Relaxed structures from a DFT study of these cases:
- the reaction O-H* + MoCl5 → O-MoCl4* + HCl at a full inhibitor layer of acetic acid (bound by AcOH + OH* → C2H3O2* + H2O; 5.4 per nm²), less one molecule per cell, on amorphous Al2O3 with 7.2 OH per nm²
- MoCl5 adsorbed on a full inhibitor layer of acetic acid (bound by AcOH + OH* → C2H3O2* + H2O; 5.4 per nm²), less one molecule per cell, on amorphous Al2O3 with 7.2 OH per nm²
- the reaction MoCl5 → MoCl4* + Cl* at a full inhibitor layer of acetic acid (bound by AcOH + OH* → C2H3O2* + H2O; 5.4 per nm²) on amorphous Al2O3 with 7.2 OH per nm²
- the reaction MoCl5 → MoCl4* + Cl* at a full inhibitor layer of acetic acid (bound by AcOH + OH* → C2H3O2* + H2O; 5.4 per nm²), less one molecule per cell, on amorphous Al2O3 with 7.2 OH per nm²
- the reaction [C2H3O2]* + MoCl5 → Cl* + [C2H3O2]MoCl4* at a full inhibitor layer of acetic acid (bound by AcOH + OH* → C2H3O2* + H2O; 5.4 per nm²) on amorphous Al2O3 with 7.2 OH per nm²
- MoCl5 adsorbed on a full inhibitor layer of acetic acid (bound by AcOH + OH* → C2H3O2* + H2O; 5.4 per nm²) on amorphous Al2O3 with 7.2 OH per nm²
- the reaction O-H* + MoCl5 → O-MoCl4* + HCl at a full inhibitor layer of acetic acid (bound by AcOH + OH* → C2H3O2* + H2O; 5.4 per nm²) on amorphous Al2O3 with 7.2 OH per nm²

They can include metastable forms and reference structures, such as a clean host or a free molecule. Learned potentials proposed many of the starting structures, and made any amorphous part.

A slab (Al36C12Cl4H25MoO67, net moment 1 μB), relaxed in r2SCAN+rVV10 with the first 52 atoms held:
145
Lattice="10.3634 0 0 -0.0736 10.699 0 0 0 30" pbc="T T F"
H 0.559 4.656 6
H 9.607 0.713 6.199
H 5.632 10.403 6.731
O 0.467 5.129 6.829
O 9.748 10.666 6.761
H 9.216 6.821 7.071
O 5.081 10.394 7.52
H 5.85 3.325 7.611
H 1.074 0.032 7.696
O 8.667 6.339 7.703
O 9.895 2.857 7.856
O 7.309 9.059 7.923
O 7.394 1.112 8.008
O 5.21 2.731 8.013
O 2.407 3.369 8.13
Al 9.449 4.684 8.081
Al 1.776 5.05 8.104
O 2.843 6.349 8.106
Al 8.641 10.293 8.097
O 1.708 0.529 8.281
Al 1.059 2.227 8.485
Al 5.694 1.061 8.626
O 7.882 4.029 8.639
O 9.609 8.793 8.656
Al 8.473 2.212 8.85
Al 5.698 9.097 8.78
Al 8.071 7.672 8.858
O 3.776 9.044 9.201
Al 3.864 3.176 9.336
O 0.419 4.942 9.326
O 9.387 0.712 9.424
Al 3.141 7.388 9.432
O 4.031 1.361 9.509
O 6.329 7.542 9.528
Al 2.936 10.63 9.5
O 5.972 10.427 9.972
Al 6.879 4.149 10.114
O 0.801 2.328 10.245
O 5.134 4.168 10.174
Al 10.305 8.272 10.16
O 1.593 7.613 10.329
O 9.011 7.104 10.36
O 7.605 2.534 10.503
O 2.728 4.054 10.619
Al 0.226 0.58 10.739
O 4.096 6.629 10.674
Al 0.954 4.024 10.781
O 1.936 10.629 10.955
O 7.274 5.504 11.122
Al 5.875 6.843 11.183
O 9.971 9.604 11.252
Al 4.009 4.947 11.604
Al 5.952 10.121 11.619
Al 8.868 5.894 11.674
O 10.012 4.522 11.906
Al 8.115 1.943 12.081
Al 2.036 7.343 12.086
O 6.421 8.484 12.127
O 9.776 1.324 12.183
O 7.025 0.621 12.472
O 2.386 5.663 12.476
O 4.542 10.676 12.567
O 5.324 5.873 12.709
Al 2.671 10.474 12.665
O 4.356 3.614 12.829
O 0.424 7.626 12.838
O 2.932 8.642 12.913
Al 10.04 9.26 12.963
O 2.419 1.55 13.145
O 7.713 3.311 13.132
O 8.585 5.976 13.448
Al 0.656 1.413 13.465
Al 6.007 3.671 13.547
O 0.877 10.366 13.586
Al 5.803 0.595 13.823
Al 9.397 4.326 13.841
O 8.694 8.56 13.896
Al 6.903 8.655 13.919
Al 3.594 2.508 14.072
O 0.025 2.824 14.224
Al 2.125 5.34 14.199
Al 9.814 6.998 14.252
O 5.375 2.14 14.394
O 0.423 5.486 14.502
O 5.407 7.922 14.529
Al 5.118 6.175 14.559
Al 3.565 8.297 14.595
O 3.359 6.48 14.712
O 6.669 10.208 14.79
O 2.668 3.803 14.914
O 6.063 4.722 14.967
O 3.779 10.138 14.972
O 8.714 4.052 15.618
O 2.027 8.416 15.626
O 8.924 1.04 15.7
O 3.272 1.423 15.712
H 2.106 3.508 15.677
C 3.51 0.226 15.949
Al 9.675 2.56 15.853
O -0.04 7.7 15.854
Al 7.145 4.309 16.3
C 1.144 7.827 16.309
Al 7.708 10.583 16.278
O 5.032 6.49 16.63
O 7.588 8.709 16.692
O 0.789 2.843 16.756
O 6.793 2.738 16.98
O 6.454 0.609 17.349
C 3.374 10.398 17.338
H 4.087 9.585 17.471
H 2.371 10.013 17.521
O 6.779 5.468 17.567
C 5.675 6.152 17.636
C 6.286 1.814 17.693
C 1.456 7.3 17.66
H 0.931 6.358 17.831
H 2.529 7.182 17.787
C 8.307 8.907 17.75
C 1.467 2.493 17.854
O 8.739 10.085 17.877
H 3.627 0.504 18.044
H 0.572 0.562 17.996
O 2.515 3.049 18.104
H 8.726 6.897 18.3
H 1.084 7.991 18.423
H 4.524 2.564 18.584
C 0.859 1.387 18.65
O 9.787 4.694 18.744
C 8.537 7.864 18.76
C 5.498 2.163 18.893
C 5.169 6.477 18.999
H 4.819 7.509 19.039
H 10.296 1.731 19.12
H 4.3 5.837 19.19
H 1.529 1.06 19.44
H 6.024 2.944 19.445
H 7.626 7.757 19.354
H 9.332 8.138 19.447
H 5.353 1.297 19.533
H 5.914 6.282 19.765
Mo 9.755 4.611 20.418
Cl 8.467 2.619 20.622
Cl 0.648 6.545 20.942
Cl 1.159 3.421 21.303
Cl 7.915 5.698 21.337

A slab (Al36C12Cl5H26MoO67, net moment 1 μB), relaxed in r2SCAN+rVV10 with the first 52 atoms held:
147
Lattice="10.3634 0 0 -0.0736 10.699 0 0 0 30" pbc="T T F"
H 0.559 4.656 6
H 9.607 0.713 6.199
H 5.632 10.403 6.731
O 0.467 5.129 6.829
O 9.748 10.666 6.761
H 9.216 6.821 7.071
O 5.081 10.394 7.52
H 5.85 3.325 7.611
H 1.074 0.032 7.696
O 8.667 6.339 7.703
O 9.895 2.857 7.856
O 7.309 9.059 7.923
O 7.394 1.112 8.008
O 5.21 2.731 8.013
O 2.407 3.369 8.13
Al 9.449 4.684 8.081
Al 1.776 5.05 8.104
O 2.843 6.349 8.106
Al 8.641 10.293 8.097
O 1.708 0.529 8.281
Al 1.059 2.227 8.485
Al 5.694 1.061 8.626
O 7.882 4.029 8.639
O 9.609 8.793 8.656
Al 8.473 2.212 8.85
Al 5.698 9.097 8.78
Al 8.071 7.672 8.858
O 3.776 9.044 9.201
Al 3.864 3.176 9.336
O 0.419 4.942 9.326
O 9.387 0.712 9.424
Al 3.141 7.388 9.432
O 4.031 1.361 9.509
O 6.329 7.542 9.528
Al 2.936 10.63 9.5
O 5.972 10.427 9.972
Al 6.879 4.149 10.114
O 0.801 2.328 10.245
O 5.134 4.168 10.174
Al 10.305 8.272 10.16
O 1.593 7.613 10.329
O 9.011 7.104 10.36
O 7.605 2.534 10.503
O 2.728 4.054 10.619
Al 0.226 0.58 10.739
O 4.096 6.629 10.674
Al 0.954 4.024 10.781
O 1.936 10.629 10.955
O 7.274 5.504 11.122
Al 5.875 6.843 11.183
O 9.971 9.604 11.252
Al 4.009 4.947 11.604
Al 5.875 10.164 11.629
Al 8.895 5.884 11.671
O 10.038 4.496 11.913
Al 8.071 1.879 12.086
Al 2.012 7.309 12.1
O 6.388 8.509 12.111
O 9.743 1.289 12.257
O 6.87 0.666 12.532
O 2.426 5.643 12.533
O 4.434 10.63 12.574
O 4.523 3.583 12.743
O 5.262 5.947 12.652
Al 2.559 10.449 12.685
O 0.359 7.494 12.774
Al 10.073 9.136 12.925
O 2.903 8.605 12.974
O 7.753 3.214 13.203
O 2.337 1.46 13.332
O 8.585 5.872 13.415
O 0.871 10.245 13.565
Al 6.081 3.505 13.693
Al 0.423 1.257 13.767
Al 3.583 2.551 13.833
Al 9.485 4.272 13.804
Al 6.941 8.6 13.84
O 8.707 8.546 13.872
Al 5.602 0.44 13.969
O 0.207 2.92 14.324
Al 2.111 5.386 14.257
Al 5.088 6.159 14.389
Al 9.657 6.951 14.408
O 5.231 2.063 14.466
O 0.411 5.52 14.575
O 5.49 7.871 14.569
Al 3.666 8.349 14.606
O 6.823 10.163 14.732
O 2.865 3.845 14.82
O 3.382 6.52 14.791
O 6.103 4.804 14.928
O 4.162 10.181 15.05
O 9.546 0.956 15.32
O 8.682 3.936 15.643
O 0.28 7.981 15.618
H 2.391 3.592 15.657
O 8.277 6.715 15.745
O 2.354 8.667 15.824
Al 8.158 0.024 15.855
Al 9.865 2.665 16.02
Al 7.498 5.133 15.995
C 3.893 0.037 16.244
O 3.259 1.068 16.272
H 8.127 7.48 16.323
C 1.356 8.015 16.259
O 7.053 1.25 16.628
H 5.312 3.02 16.885
O 5.108 6.502 16.944
O 8.181 9.295 16.927
Cl 1.152 3.802 17.125
H 5.441 9.928 17.354
C 4.357 10.023 17.447
H 3.975 9.004 17.484
O 6.852 5.3 17.64
H 2.475 6.804 17.571
C 1.512 7.319 17.568
H 0.705 6.616 17.747
C 6.616 1.581 17.775
O 9.457 1.993 17.792
H 1.605 1.115 17.935
C 5.522 2.585 17.858
C 5.762 5.99 17.853
C 9.012 9.081 17.943
O 9.997 9.764 18.14
H 4.621 2.092 18.227
H 8.807 6.973 18.256
H 1.522 8.077 18.355
H 4.098 10.549 18.364
H 5.805 3.341 18.587
O 7.063 1.028 18.814
C 10.054 1.545 18.794
C 8.642 7.905 18.8
C 1.151 1.285 18.907
H 7.585 7.952 19.057
C 5.335 6.099 19.287
H 1.611 2.17 19.353
H 4.71 6.977 19.43
H 4.741 5.215 19.538
H 1.298 0.435 19.568
H 9.244 7.9 19.704
O 9.407 1.311 19.89
H 6.191 6.11 19.958
Cl 7.931 3.766 20.143
Mo 7.666 1.535 20.76
Cl 5.455 1.855 21.214
Cl 7.537 9.958 21.153
Cl 8.379 1.959 22.857

A slab (Al36C12Cl5H26MoO67, net moment 1 μB), relaxed in r2SCAN+rVV10 with the first 52 atoms held:
147
Lattice="10.3634 0 0 -0.0736 10.699 0 0 0 30" pbc="T T F"
H 0.559 4.656 6
H 9.607 0.713 6.199
H 5.632 10.403 6.731
O 0.467 5.129 6.829
O 9.748 10.666 6.761
H 9.216 6.821 7.071
O 5.081 10.394 7.52
H 5.85 3.325 7.611
H 1.074 0.032 7.696
O 8.667 6.339 7.703
O 9.895 2.857 7.856
O 7.309 9.059 7.923
O 7.394 1.112 8.008
O 5.21 2.731 8.013
O 2.407 3.369 8.13
Al 9.449 4.684 8.081
Al 1.776 5.05 8.104
O 2.843 6.349 8.106
Al 8.641 10.293 8.097
O 1.708 0.529 8.281
Al 1.059 2.227 8.485
Al 5.694 1.061 8.626
O 7.882 4.029 8.639
O 9.609 8.793 8.656
Al 8.473 2.212 8.85
Al 5.698 9.097 8.78
Al 8.071 7.672 8.858
O 3.776 9.044 9.201
Al 3.864 3.176 9.336
O 0.419 4.942 9.326
O 9.387 0.712 9.424
Al 3.141 7.388 9.432
O 4.031 1.361 9.509
O 6.329 7.542 9.528
Al 2.936 10.63 9.5
O 5.972 10.427 9.972
Al 6.879 4.149 10.114
O 0.801 2.328 10.245
O 5.134 4.168 10.174
Al 10.305 8.272 10.16
O 1.593 7.613 10.329
O 9.011 7.104 10.36
O 7.605 2.534 10.503
O 2.728 4.054 10.619
Al 0.226 0.58 10.739
O 4.096 6.629 10.674
Al 0.954 4.024 10.781
O 1.936 10.629 10.955
O 7.274 5.504 11.122
Al 5.875 6.843 11.183
O 9.971 9.604 11.252
Al 4.009 4.947 11.604
Al 5.889 10.154 11.629
Al 8.89 5.886 11.668
O 10.039 4.506 11.911
Al 8.075 1.879 12.083
Al 2.023 7.319 12.101
O 6.396 8.503 12.122
O 9.748 1.296 12.243
O 6.893 0.651 12.534
O 2.416 5.644 12.517
O 4.449 10.635 12.567
O 5.261 5.95 12.661
Al 2.57 10.463 12.675
O 4.498 3.593 12.763
O 0.377 7.513 12.797
Al 10.076 9.154 12.929
O 2.915 8.62 12.965
O 7.757 3.223 13.186
O 2.343 1.477 13.305
O 8.594 5.886 13.417
O 0.881 10.261 13.564
Al 0.434 1.277 13.737
Al 6.081 3.52 13.664
Al 9.497 4.283 13.794
Al 3.584 2.543 13.885
Al 6.95 8.597 13.862
O 8.715 8.552 13.872
Al 5.616 0.448 13.956
Al 2.117 5.383 14.24
O 0.234 2.941 14.301
O 5.264 2.073 14.442
Al 5.082 6.157 14.415
Al 9.683 6.964 14.392
O 0.423 5.524 14.585
O 5.489 7.874 14.579
Al 3.678 8.358 14.597
O 3.367 6.538 14.76
O 6.821 10.163 14.752
O 2.868 3.862 14.851
O 6.134 4.808 14.905
O 4.162 10.206 15.046
O 9.515 0.986 15.241
O 8.7 3.938 15.622
H 2.389 3.6 15.683
O 8.333 6.713 15.741
O 0.277 7.976 15.653
O 2.348 8.682 15.799
Al 8.115 0.119 15.853
Al 9.862 2.655 15.977
Al 7.522 5.137 15.967
O 3.248 1.211 16.076
C 3.779 0.119 16.16
C 1.384 7.982 16.236
H 8.452 7.232 16.54
O 6.96 1.347 16.572
H 5.296 3.245 16.785
O 4.999 6.339 16.854
O 8.628 9.724 17.11
Cl 1.173 3.595 17.193
H 0.795 0.093 17.292
H 4.314 9.109 17.343
H 2.613 6.771 17.453
C 1.609 7.199 17.487
C 3.964 10.129 17.464
O 6.887 5.408 17.601
H 0.862 6.419 17.611
C 6.499 1.723 17.689
O 9.321 1.946 17.695
C 5.416 2.741 17.739
C 5.73 5.991 17.784
O 6.683 8.846 17.772
C 7.889 8.954 17.893
H 4.477 2.232 17.973
H 4.746 10.666 18.003
H 3.067 10.165 18.077
C 0.783 0.502 18.304
H 1.573 7.883 18.34
H 1.581 1.246 18.367
H 9.443 7.569 18.392
C 9.853 1.197 18.546
H 5.622 3.437 18.549
O 6.89 1.196 18.77
C 8.696 8.182 18.902
H 0.864 10.421 19.046
C 5.336 6.219 19.21
H 4.272 6.024 19.338
H 5.514 7.276 19.429
H 8.057 7.551 19.512
H 9.241 8.88 19.539
O 9.316 0.997 19.695
H 5.926 5.608 19.892
Cl 8.227 3.72 19.95
Mo 7.634 1.588 20.646
Cl 7.098 10.067 21.092
Cl 5.571 2.322 21.265
Cl 8.626 1.86 22.652

A slab (Al36C10Cl5H24MoO66, net moment 1 μB), relaxed in r2SCAN+rVV10 with the first 52 atoms held:
142
Lattice="10.3634 0 0 -0.0736 10.699 0 0 0 30" pbc="T T F"
H 0.559 4.656 6
H 9.607 0.713 6.199
H 5.632 10.403 6.731
O 0.467 5.129 6.829
O 9.748 10.666 6.761
H 9.216 6.821 7.071
O 5.081 10.394 7.52
H 5.85 3.325 7.611
H 1.074 0.032 7.696
O 8.667 6.339 7.703
O 9.895 2.857 7.856
O 7.309 9.059 7.923
O 7.394 1.112 8.008
O 5.21 2.731 8.013
O 2.407 3.369 8.13
Al 9.449 4.684 8.081
Al 1.776 5.05 8.104
O 2.843 6.349 8.106
Al 8.641 10.293 8.097
O 1.708 0.529 8.281
Al 1.059 2.227 8.485
Al 5.694 1.061 8.626
O 7.882 4.029 8.639
O 9.609 8.793 8.656
Al 8.473 2.212 8.85
Al 5.698 9.097 8.78
Al 8.071 7.672 8.858
O 3.776 9.044 9.201
Al 3.864 3.176 9.336
O 0.419 4.942 9.326
O 9.387 0.712 9.424
Al 3.141 7.388 9.432
O 4.031 1.361 9.509
O 6.329 7.542 9.528
Al 2.936 10.63 9.5
O 5.972 10.427 9.972
Al 6.879 4.149 10.114
O 0.801 2.328 10.245
O 5.134 4.168 10.174
Al 10.305 8.272 10.16
O 1.593 7.613 10.329
O 9.011 7.104 10.36
O 7.605 2.534 10.503
O 2.728 4.054 10.619
Al 0.226 0.58 10.739
O 4.096 6.629 10.674
Al 0.954 4.024 10.781
O 1.936 10.629 10.955
O 7.274 5.504 11.122
Al 5.875 6.843 11.183
O 9.971 9.604 11.252
Al 4.009 4.947 11.604
Al 5.897 10.165 11.639
Al 8.892 5.912 11.684
O 10.039 4.514 11.929
Al 8.07 1.853 12.102
Al 1.971 7.303 12.1
O 6.378 8.483 12.133
O 9.758 1.27 12.285
O 2.429 5.66 12.542
O 4.415 10.586 12.515
O 6.849 0.665 12.572
O 5.272 5.941 12.617
O 0.291 7.471 12.732
Al 2.566 10.398 12.673
O 4.523 3.626 12.793
Al 10.047 9.136 12.922
O 2.875 8.529 13.031
O 2.342 1.438 13.216
O 7.714 3.202 13.206
O 8.56 5.912 13.431
O 0.896 10.184 13.562
Al 0.482 1.181 13.848
Al 3.513 2.572 13.768
Al 6.059 3.445 13.754
Al 9.476 4.292 13.789
Al 6.91 8.535 13.86
O 8.693 8.595 13.937
Al 5.431 0.362 14.021
O 0.198 2.89 14.333
Al 2.102 5.394 14.261
Al 5.069 6.115 14.305
Al 9.663 6.964 14.439
O 5.119 2.028 14.5
O 0.403 5.51 14.589
H 1.526 3.324 14.658
O 2.507 3.715 14.696
O 5.484 7.783 14.655
Al 3.628 8.322 14.691
O 6.676 10.076 14.73
O 3.415 6.418 14.866
O 6.067 4.806 14.976
O 4.01 10.131 14.964
O 9.348 0.906 15.169
O 8.694 3.983 15.5
O 0.458 7.996 15.469
H 3.313 10.597 15.464
Al 7.993 10.597 15.75
O 1.791 1.026 15.754
O 8.339 6.723 15.796
Al 9.602 2.529 15.942
Al 7.524 5.147 15.964
O 2.506 8.473 16.135
C 1.336 8.041 16.371
H 8.527 7.038 16.708
O 7.005 0.919 16.832
C 1.711 1.755 16.77
O 0.704 2.516 17.002
O 8.44 9.421 17.005
H 3.663 1.196 17.46
O 8.527 2.38 17.503
C 7.423 1.807 17.653
O 6.979 5.119 17.655
H 0.514 6.624 17.711
C 2.81 1.789 17.781
C 1.015 7.593 17.751
H 3.108 2.826 17.946
H 6.415 8.405 18.069
H 0.307 8.29 18.202
C 8.231 9.496 18.279
O 8.48 6.578 18.443
H 1.906 7.549 18.369
H 6.068 3.116 18.557
C 7.602 5.741 18.635
H 2.427 1.406 18.73
C 6.548 2.165 18.799
C 6.917 9.028 18.806
H 5.787 1.41 18.971
H 6.303 9.911 18.997
O 9.119 9.986 19.005
H 7.153 2.312 19.692
H 7.047 8.516 19.755
C 7.179 5.359 20.02
H 6.143 5.032 20.05
Cl 9.996 1.833 20.27
H 7.81 4.527 20.346
Cl 1.532 9.984 20.309
H 7.352 6.186 20.703
Mo 9.719 10.381 21.054
Cl 9.357 8.127 21.305
Cl 7.561 0.151 21.554
Cl 0.012 10.698 23.171

A slab (Al36C10Cl5H24MoO66, net moment 1 μB), relaxed in r2SCAN+rVV10 with the first 52 atoms held:
142
Lattice="10.3634 0 0 -0.0736 10.699 0 0 0 30" pbc="T T F"
H 0.559 4.656 6
H 9.607 0.713 6.199
H 5.632 10.403 6.731
O 0.467 5.129 6.829
O 9.748 10.666 6.761
H 9.216 6.821 7.071
O 5.081 10.394 7.52
H 5.85 3.325 7.611
H 1.074 0.032 7.696
O 8.667 6.339 7.703
O 9.895 2.857 7.856
O 7.309 9.059 7.923
O 7.394 1.112 8.008
O 5.21 2.731 8.013
O 2.407 3.369 8.13
Al 9.449 4.684 8.081
Al 1.776 5.05 8.104
O 2.843 6.349 8.106
Al 8.641 10.293 8.097
O 1.708 0.529 8.281
Al 1.059 2.227 8.485
Al 5.694 1.061 8.626
O 7.882 4.029 8.639
O 9.609 8.793 8.656
Al 8.473 2.212 8.85
Al 5.698 9.097 8.78
Al 8.071 7.672 8.858
O 3.776 9.044 9.201
Al 3.864 3.176 9.336
O 0.419 4.942 9.326
O 9.387 0.712 9.424
Al 3.141 7.388 9.432
O 4.031 1.361 9.509
O 6.329 7.542 9.528
Al 2.936 10.63 9.5
O 5.972 10.427 9.972
Al 6.879 4.149 10.114
O 0.801 2.328 10.245
O 5.134 4.168 10.174
Al 10.305 8.272 10.16
O 1.593 7.613 10.329
O 9.011 7.104 10.36
O 7.605 2.534 10.503
O 2.728 4.054 10.619
Al 0.226 0.58 10.739
O 4.096 6.629 10.674
Al 0.954 4.024 10.781
O 1.936 10.629 10.955
O 7.274 5.504 11.122
Al 5.875 6.843 11.183
O 9.971 9.604 11.252
Al 4.009 4.947 11.604
Al 5.89 10.169 11.636
Al 8.893 5.901 11.682
O 10.042 4.503 11.932
Al 8.068 1.858 12.103
Al 1.976 7.302 12.1
O 6.364 8.489 12.133
O 9.755 1.267 12.29
O 4.403 10.599 12.499
O 6.831 0.688 12.553
O 2.435 5.662 12.55
O 5.274 5.945 12.624
O 0.303 7.474 12.747
Al 2.564 10.396 12.669
O 4.529 3.632 12.795
Al 10.037 9.134 12.917
O 2.88 8.529 13.025
O 2.334 1.439 13.212
O 7.722 3.2 13.223
O 8.57 5.893 13.428
O 0.895 10.172 13.567
Al 0.477 1.171 13.848
Al 3.506 2.579 13.757
Al 6.062 3.448 13.77
Al 9.469 4.279 13.803
Al 6.899 8.551 13.863
O 8.678 8.579 13.902
Al 5.416 0.377 14.001
Al 2.108 5.405 14.272
Al 5.087 6.118 14.317
O 0.2 2.878 14.355
Al 9.661 6.966 14.425
O 5.103 2.034 14.501
O 0.404 5.512 14.593
H 1.521 3.324 14.66
O 2.504 3.717 14.699
O 5.485 7.79 14.662
Al 3.622 8.313 14.686
O 6.662 10.108 14.696
O 3.426 6.422 14.88
O 4.013 10.127 14.948
O 6.085 4.808 14.996
O 9.362 0.878 15.192
H 3.303 10.598 15.428
O 8.707 3.96 15.538
O 0.357 8.015 15.548
O 1.813 0.961 15.722
O 8.331 6.711 15.776
Al 7.95 10.62 15.759
Al 9.619 2.5 15.968
Al 7.542 5.132 16.01
O 2.445 8.551 16.077
C 1.211 8.46 16.355
H 8.508 7.155 16.624
O 7.005 1.033 16.801
C 1.745 1.663 16.756
O 8.199 9.349 16.935
O 0.751 2.426 17.012
Cl 1.21 5.414 17.545
H 3.505 0.792 17.618
O 8.634 2.316 17.575
H 3.474 2.562 17.555
H 6.251 7.809 17.558
H 0.245 9.891 17.562
C 2.87 1.668 17.742
C 7.508 1.777 17.712
O 7.012 5.117 17.702
C 0.773 8.944 17.696
H 5.542 9.38 17.858
H 0.042 8.265 18.134
C 7.629 9.372 18.145
C 6.299 8.674 18.218
H 1.627 9.084 18.354
O 8.595 6.494 18.492
C 7.629 5.763 18.677
H 2.486 1.733 18.759
H 6.185 2.986 18.8
C 6.71 2.036 18.94
H 5.989 1.241 19.107
O 8.12 9.96 19.083
H 6.061 8.401 19.243
Cl 3.369 7.002 19.344
Mo 1.668 5.456 19.707
H 7.378 2.133 19.792
H 5.959 5.509 19.994
C 7.048 5.54 20.039
Cl 0.099 3.829 20.132
H 7.398 4.575 20.411
Cl 3.245 4.074 20.537
H 7.389 6.317 20.719
Cl 0.67 6.861 21.113

A slab (Al36C10Cl5H24MoO66, net moment 1 μB), relaxed in r2SCAN+rVV10 with the first 52 atoms held:
142
Lattice="10.3634 0 0 -0.0736 10.699 0 0 0 30" pbc="T T F"
H 0.559 4.656 6
H 9.607 0.713 6.199
H 5.632 10.403 6.731
O 0.467 5.129 6.829
O 9.748 10.666 6.761
H 9.216 6.821 7.071
O 5.081 10.394 7.52
H 5.85 3.325 7.611
H 1.074 0.032 7.696
O 8.667 6.339 7.703
O 9.895 2.857 7.856
O 7.309 9.059 7.923
O 7.394 1.112 8.008
O 5.21 2.731 8.013
O 2.407 3.369 8.13
Al 9.449 4.684 8.081
Al 1.776 5.05 8.104
O 2.843 6.349 8.106
Al 8.641 10.293 8.097
O 1.708 0.529 8.281
Al 1.059 2.227 8.485
Al 5.694 1.061 8.626
O 7.882 4.029 8.639
O 9.609 8.793 8.656
Al 8.473 2.212 8.85
Al 5.698 9.097 8.78
Al 8.071 7.672 8.858
O 3.776 9.044 9.201
Al 3.864 3.176 9.336
O 0.419 4.942 9.326
O 9.387 0.712 9.424
Al 3.141 7.388 9.432
O 4.031 1.361 9.509
O 6.329 7.542 9.528
Al 2.936 10.63 9.5
O 5.972 10.427 9.972
Al 6.879 4.149 10.114
O 0.801 2.328 10.245
O 5.134 4.168 10.174
Al 10.305 8.272 10.16
O 1.593 7.613 10.329
O 9.011 7.104 10.36
O 7.605 2.534 10.503
O 2.728 4.054 10.619
Al 0.226 0.58 10.739
O 4.096 6.629 10.674
Al 0.954 4.024 10.781
O 1.936 10.629 10.955
O 7.274 5.504 11.122
Al 5.875 6.843 11.183
O 9.971 9.604 11.252
Al 4.009 4.947 11.604
Al 5.9 10.164 11.638
Al 8.891 5.912 11.683
O 10.039 4.514 11.93
Al 8.073 1.853 12.103
Al 1.972 7.302 12.099
O 6.381 8.482 12.133
O 9.76 1.269 12.288
O 2.43 5.66 12.545
O 4.417 10.588 12.511
O 6.852 0.664 12.572
O 5.272 5.941 12.616
O 0.295 7.474 12.735
Al 2.568 10.398 12.672
O 4.523 3.626 12.794
Al 10.048 9.138 12.921
O 2.879 8.53 13.024
O 2.344 1.437 13.22
O 7.714 3.202 13.206
O 8.561 5.915 13.431
O 0.898 10.182 13.567
Al 3.513 2.573 13.77
Al 6.06 3.444 13.753
Al 9.479 4.295 13.79
Al 0.484 1.18 13.856
Al 6.913 8.532 13.859
O 8.697 8.595 13.936
Al 5.435 0.363 14.017
O 0.196 2.89 14.34
Al 2.103 5.396 14.266
Al 5.07 6.113 14.304
Al 9.669 6.967 14.438
O 5.12 2.027 14.499
O 0.403 5.511 14.587
H 1.526 3.324 14.665
O 2.507 3.715 14.7
O 5.487 7.78 14.653
Al 3.63 8.319 14.681
O 6.676 10.072 14.729
O 3.417 6.419 14.867
O 6.068 4.806 14.974
O 4.015 10.129 14.954
O 9.339 0.908 15.169
O 8.694 3.99 15.5
O 0.45 7.987 15.493
H 3.321 10.59 15.462
O 1.767 1.011 15.749
O 8.335 6.732 15.794
Al 7.985 10.603 15.754
Al 9.589 2.53 15.943
Al 7.523 5.154 15.961
O 2.508 8.497 16.114
C 1.316 8.158 16.389
H 8.517 7.056 16.702
O 6.979 0.931 16.812
C 1.675 1.71 16.786
O 0.681 2.486 17.018
O 8.446 9.456 17.033
H 3.638 1.175 17.46
O 8.498 2.387 17.497
C 7.388 1.821 17.634
O 6.966 5.13 17.648
C 2.74 1.665 17.832
C 0.964 8.02 17.824
H 0.184 7.277 17.977
H 6.393 8.392 17.997
H 2.964 2.677 18.171
H 0.569 8.98 18.166
C 8.173 9.522 18.297
H 1.847 7.798 18.417
H 6.023 3.141 18.509
O 8.453 6.592 18.455
C 7.574 5.753 18.636
H 2.353 1.113 18.694
C 6.493 2.189 18.763
C 6.842 9.029 18.755
H 5.728 1.436 18.922
H 6.201 9.9 18.909
O 9.012 10.028 19.069
H 7.082 2.333 19.666
H 6.93 8.519 19.711
H 6.087 5.063 20.029
C 7.13 5.37 20.013
H 7.739 4.521 20.338
Cl 9.815 1.88 20.353
Cl 1.372 10.045 20.622
H 7.31 6.188 20.706
Mo 9.494 10.444 21.158
Cl 9.198 8.182 21.362
Cl 7.301 0.101 21.566
Cl 10.077 0.215 23.29
